Relaxed surfaces of Au8Ge5P11 (P1)

Miller indices refer to the conventional cell with roughly a = 14.7 Å, b = 6.1 Å, c = 6.2 Å, alpha = 90.0°, beta = 122.2°, gamma = 90.0°. A slab's termination, or an adsorbate's site, needn't be the most stable one. Unless it was free, the lattice is the bulk crystal's, which may come from another functional.

A (100) slab (Au8Ge5P11), relaxed in RPBE with the first 12 atoms held:
24
Lattice="6.1788 0 0 -0.0504 6.2659 0 0 0 24.8938" pbc="T T F"
P 0.76 1.17 5.792
P 5.295 4.291 5.778
Au 4.609 1.922 6.337
Au 1.412 5.049 6.339
P 3.847 5.767 6.647
P 2.163 2.627 6.735
Ge 3.818 5.52 9.019
Ge 2.314 2.385 9.162
Au 1.536 0.021 9.612
Au 4.669 3.232 9.582
Ge 5.391 0.893 10.081
P 0.75 4.013 10.092
P 0.745 3.719 12.318
P 5.364 0.575 12.424
Au 1.462 1.406 12.802
Au 4.652 4.528 12.827
Ge 3.819 2.177 13.344
Ge 2.281 5.325 13.321
P 3.886 1.942 15.747
P 2.139 5.077 15.727
Au 1.435 2.655 16.091
Au 4.581 5.787 16.1
P 0.767 0.274 16.652
P 5.3 3.415 16.657

A (100) slab (Au8Ge5P11), relaxed in RPBE with the first 12 atoms held:
24
Lattice="6.1788 0 0 -0.0504 6.2659 0 0 0 24.8938" pbc="T T F"
P 0.738 0.241 5.778
P 5.272 3.38 5.774
Au 1.41 2.621 6.337
Au 4.552 5.753 6.329
P 3.86 1.909 6.684
P 2.111 5.042 6.693
Ge 3.801 2.138 9.093
Ge 2.248 5.287 9.098
Au 1.432 1.371 9.584
Au 4.629 4.494 9.56
P 5.342 0.536 9.962
P 0.715 3.68 10.079
Ge 5.331 0.871 12.3
P 0.733 3.979 12.298
Au 1.501 0.004 12.776
Au 4.637 3.222 12.82
Ge 2.283 2.379 13.291
Ge 3.784 5.506 13.443
P 2.116 2.632 15.712
P 3.801 5.775 15.806
Au 4.564 1.926 16.108
Au 1.364 5.054 16.104
P 0.713 1.175 16.657
P 5.249 4.295 16.668

A (100) slab with H added as an adsorbate (Au8Ge5HP11), relaxed in RPBE with the first 12 atoms held:
25
Lattice="6.1788 0 0 -0.0504 6.2659 0 0 0 24.8938" pbc="T T F"
P 0.738 0.241 5.778
P 5.272 3.38 5.774
Au 1.41 2.621 6.337
Au 4.552 5.753 6.329
P 3.86 1.909 6.684
P 2.111 5.042 6.693
Ge 3.801 2.138 9.093
Ge 2.248 5.287 9.098
Au 1.432 1.371 9.584
Au 4.629 4.494 9.56
P 5.342 0.536 9.962
P 0.715 3.68 10.079
Ge 5.371 0.88 12.305
P 0.743 3.99 12.306
Au 1.511 0.005 12.777
Au 4.655 3.218 12.823
Ge 2.302 2.37 13.257
Ge 3.79 5.51 13.355
P 2.147 2.639 15.699
P 3.794 5.859 15.73
Au 4.59 1.929 16.105
Au 1.447 5.119 16.109
P 5.302 4.317 16.383
P 0.771 1.223 16.699
H 5.165 4.449 17.8

A (100) slab with H added as an adsorbate (Au8Ge5HP11), relaxed in RPBE with the first 12 atoms held:
25
Lattice="6.1788 0 0 -0.0504 6.2659 0 0 0 24.8938" pbc="T T F"
P 0.76 1.17 5.792
P 5.295 4.291 5.778
Au 4.609 1.922 6.337
Au 1.412 5.049 6.339
P 3.847 5.767 6.647
P 2.163 2.627 6.735
Ge 3.818 5.52 9.019
Ge 2.314 2.385 9.162
Au 1.536 0.021 9.612
Au 4.669 3.232 9.582
Ge 5.391 0.893 10.081
P 0.75 4.013 10.092
P 0.726 3.688 12.312
P 5.356 0.547 12.436
Au 1.449 1.381 12.796
Au 4.644 4.502 12.819
Ge 3.81 2.152 13.312
Ge 2.272 5.296 13.258
P 3.855 1.927 15.738
P 2.168 4.973 15.67
Au 1.411 2.642 16.078
Au 4.508 5.715 16.084
P 0.706 0.248 16.331
P 5.244 3.353 16.681
H 0.878 0.08 17.74

A (100) slab with Cl added as an adsorbate (Au8ClGe5P11), relaxed in RPBE with the first 12 atoms held:
25
Lattice="6.1788 0 0 -0.0504 6.2659 0 0 0 24.8938" pbc="T T F"
P 0.738 0.241 5.778
P 5.272 3.38 5.774
Au 1.41 2.621 6.337
Au 4.552 5.753 6.329
P 3.86 1.909 6.684
P 2.111 5.042 6.693
Ge 3.801 2.138 9.093
Ge 2.248 5.287 9.098
Au 1.432 1.371 9.584
Au 4.629 4.494 9.56
P 5.342 0.536 9.962
P 0.715 3.68 10.079
Ge 5.377 0.888 12.305
P 0.749 3.996 12.302
Au 1.52 0.012 12.775
Au 4.664 3.223 12.838
Ge 2.3 2.383 13.25
Ge 3.803 5.513 13.365
P 2.086 2.698 15.672
P 3.735 5.921 15.729
Au 4.536 1.99 16.088
Au 1.378 5.179 16.089
P 5.23 4.383 16.438
P 0.719 1.283 16.684
Cl 5.055 4.524 18.522

A (100) slab with Cl added as an adsorbate (Au8ClGe5P11), relaxed in RPBE with the first 12 atoms held:
25
Lattice="6.1788 0 0 -0.0504 6.2659 0 0 0 24.8938" pbc="T T F"
P 0.76 1.17 5.792
P 5.295 4.291 5.778
Au 4.609 1.922 6.337
Au 1.412 5.049 6.339
P 3.847 5.767 6.647
P 2.163 2.627 6.735
Ge 3.818 5.52 9.019
Ge 2.314 2.385 9.162
Au 1.536 0.021 9.612
Au 4.669 3.232 9.582
Ge 5.391 0.893 10.081
P 0.75 4.013 10.092
P 0.733 3.695 12.312
P 5.363 0.546 12.434
Au 1.449 1.382 12.802
Au 4.645 4.508 12.836
Ge 3.811 2.157 13.292
Ge 2.261 5.294 13.299
P 3.767 1.813 15.709
P 2.074 5.026 15.706
Au 1.408 2.554 16.088
Au 4.517 5.745 16.084
P 5.251 3.352 16.438
P 0.733 0.184 16.673
Cl 5.036 3.164 18.512
